Relaxed structures: I41/amd Sn(110) on P-3m1 CaMg2As2(10-11)

8 cells of Sn(110) on 3 of CaMg2As2(10-11), with [1-1-2] along [1-10-1]; the film is strained by +2.1% and −2.7% in the plane and +0.6% along its normal. The learned potential PET-MAD placed the film on the substrate, for up to three pairs of terminations. DFT then relaxed up to 6 Å on each side of the interface, with the rest of the substrate held and the rest of the film rigid, and the same atoms of each slab alone.

The interface (As36Ca18Mg36Sn48), relaxed in r2SCAN+rVV10:
138
Lattice="-6.5032 -8.031 0 6.5032 -8.031 0 0 0 44.8" pbc="T T F"
Mg -2.169 -12.252 7.031
Mg 2.166 -12.252 7.031
Mg -0.001 -4.221 7.031
As -0.001 -10.919 7.464
As -2.169 -2.888 7.464
As 2.167 -2.888 7.464
Ca -2.168 -8.727 7.831
Ca 2.167 -8.727 7.831
Ca -0.001 -0.696 7.831
As -4.337 -6.639 8.009
As -0.002 -6.639 8.009
As 4.334 -6.639 8.009
Mg -0.001 -13.411 8.827
Mg -2.169 -5.38 8.827
Mg 2.167 -5.38 8.827
Mg -4.336 -10.521 10.083
Mg -0.001 -10.521 10.083
Mg 4.335 -10.521 10.083
As -2.169 -9.185 10.808
As 2.166 -9.185 10.808
As -0.002 -1.154 10.808
Ca -4.336 -7.014 11.092
Ca 0 -7.014 11.092
Ca 4.335 -7.014 11.092
As -0.001 -12.902 11.406
As -2.168 -4.87 11.406
As 2.167 -4.87 11.406
Mg -2.168 -11.585 12.092
Mg 2.168 -11.585 12.092
Mg 0 -3.554 12.092
Mg -2.168 -8.733 13.415
Mg 2.168 -8.733 13.415
Mg 0 -0.702 13.415
As -4.335 -7.425 14.139
As 0 -7.425 14.139
As 4.335 -7.425 14.139
Ca 0 -13.297 14.413
Ca -2.168 -5.266 14.413
Ca 2.168 -5.266 14.413
As -2.168 -11.138 14.687
As 2.168 -11.138 14.687
As 0 -3.107 14.687
Mg -4.335 -9.83 15.411
Mg 0 -9.83 15.411
Mg 4.335 -9.83 15.411
Mg -4.335 -6.978 16.734
Mg 0 -6.978 16.734
Mg 4.335 -6.978 16.734
As 0 -13.7 17.458
As -2.168 -5.669 17.458
As 2.168 -5.669 17.458
Ca -2.168 -11.542 17.732
Ca 2.168 -11.542 17.732
Ca 0 -3.511 17.732
As -4.335 -9.383 18.006
As 0 -9.383 18.006
As 4.335 -9.383 18.006
Mg -2.168 -8.074 18.73
Mg 2.168 -8.074 18.73
Mg 0 -0.043 18.73
Mg 0 -13.254 20.053
Mg -2.168 -5.223 20.053
Mg 2.168 -5.223 20.053
As -2.164 -11.936 20.739
As 2.176 -11.936 20.793
As -0.011 -3.899 20.765
Ca -4.327 -9.783 21.046
Ca 4.334 -9.766 21.015
Ca -0.006 -9.78 21.061
As 0 -15.649 21.334
As -2.166 -7.612 21.321
As 2.169 -7.615 21.338
Mg -0.01 -6.295 22.047
Mg -4.326 -6.31 22.059
Mg 4.341 -6.285 22.064
Mg -2.153 -11.452 23.337
Mg 2.083 -11.429 23.385
Mg 0.064 -3.396 23.35
As -4.321 -10.111 24.048
As -0.018 -10.107 24.115
As 4.33 -10.149 24.093
Ca -2.166 -8.086 24.307
Ca -6.466 -8 24.363
Ca 2.133 -7.993 24.366
As -4.374 -5.805 24.691
As 0.019 -5.798 24.662
As 4.352 -5.845 24.666
Mg -2.169 -4.562 25.3
Mg 2.234 -4.431 25.345
Mg -0.09 -12.416 25.479
Sn 4.393 -9.95 26.87
Sn -0.46 -7.386 27.328
Sn -3.715 -7.309 27.258
Sn -2.384 -11.266 27.609
Sn 2.572 -7.586 27.704
Sn 0.954 -3.082 27.685
Sn -0.233 -15.634 27.757
Sn 1.492 -11.366 27.819
Sn -3.292 -5.209 29.372
Sn -0.27 -5.174 29.373
Sn -0.353 -13.133 29.488
Sn -1.797 -9.118 29.536
Sn 2.966 -5.228 29.566
Sn -4.887 -9.171 29.728
Sn 1.31 -9.247 29.815
Sn 4.612 -9.05 29.877
Sn 0.593 -15.103 31.694
Sn 2.465 -11.228 31.722
Sn -1.008 -11.112 31.71
Sn -2.673 -7.118 31.699
Sn 0.515 -7.03 31.703
Sn -0.864 -3.184 31.685
Sn 3.86 -7.048 31.825
Sn 2.367 -3.192 31.806
Sn -1.733 -13.174 33.824
Sn 1.518 -13.174 33.824
Sn -3.359 -9.159 33.824
Sn -0.107 -9.159 33.824
Sn 3.144 -9.159 33.824
Sn -1.733 -5.143 33.824
Sn 1.518 -5.143 33.824
Sn -0.107 -1.128 33.824
Sn -2.547 -11.167 35.952
Sn 0.705 -11.167 35.952
Sn 3.956 -11.167 35.952
Sn -4.173 -7.151 35.952
Sn -0.921 -7.151 35.952
Sn 2.33 -7.151 35.952
Sn 5.582 -7.151 35.952
Sn 0.705 -3.136 35.952
Sn -0.101 -13.179 37.973
Sn -4.978 -9.163 37.973
Sn -1.726 -9.163 37.973
Sn 1.525 -9.163 37.973
Sn 4.777 -9.163 37.973
Sn -3.352 -5.148 37.973
Sn -0.101 -5.148 37.973
Sn 3.151 -5.148 37.973

The strained slab of I41/amd Sn(110) alone (Sn48), relaxed in r2SCAN+rVV10:
48
Lattice="-6.5032 -8.031 0 6.5032 -8.031 0 0 0 24" pbc="T T F"
Sn -3.409 -10.385 6.809
Sn -0.158 -10.384 6.81
Sn 3.094 -10.384 6.809
Sn -5.035 -6.368 6.809
Sn -1.783 -6.368 6.81
Sn 1.468 -6.368 6.81
Sn 4.72 -6.369 6.809
Sn -0.158 -2.353 6.81
Sn -0.2 -12.599 8.752
Sn -5.078 -8.583 8.751
Sn -1.827 -8.583 8.752
Sn 1.425 -8.583 8.752
Sn 4.676 -8.583 8.752
Sn -3.452 -4.567 8.753
Sn -0.2 -4.568 8.752
Sn 3.051 -4.568 8.752
Sn 0.02 -14.677 10.952
Sn -1.607 -10.661 10.952
Sn 1.644 -10.661 10.952
Sn -3.232 -6.646 10.952
Sn 0.019 -6.646 10.952
Sn 3.271 -6.645 10.952
Sn -1.607 -2.631 10.952
Sn 1.645 -2.63 10.952
Sn -1.921 -12.837 13
Sn 1.331 -12.837 13
Sn -3.546 -8.821 13
Sn -0.295 -8.821 13
Sn 2.957 -8.821 13
Sn -1.921 -4.806 13
Sn 1.331 -4.806 13
Sn -0.295 -0.791 13
Sn -2.734 -10.829 15.128
Sn 0.517 -10.829 15.128
Sn 3.769 -10.829 15.128
Sn -4.36 -6.814 15.128
Sn -1.109 -6.814 15.128
Sn 2.143 -6.814 15.128
Sn 5.395 -6.814 15.128
Sn 0.517 -2.798 15.128
Sn -0.288 -12.841 17.149
Sn -5.165 -8.826 17.149
Sn -1.914 -8.826 17.149
Sn 1.338 -8.826 17.149
Sn 4.59 -8.826 17.149
Sn -3.54 -4.811 17.149
Sn -0.288 -4.811 17.149
Sn 2.964 -4.811 17.149
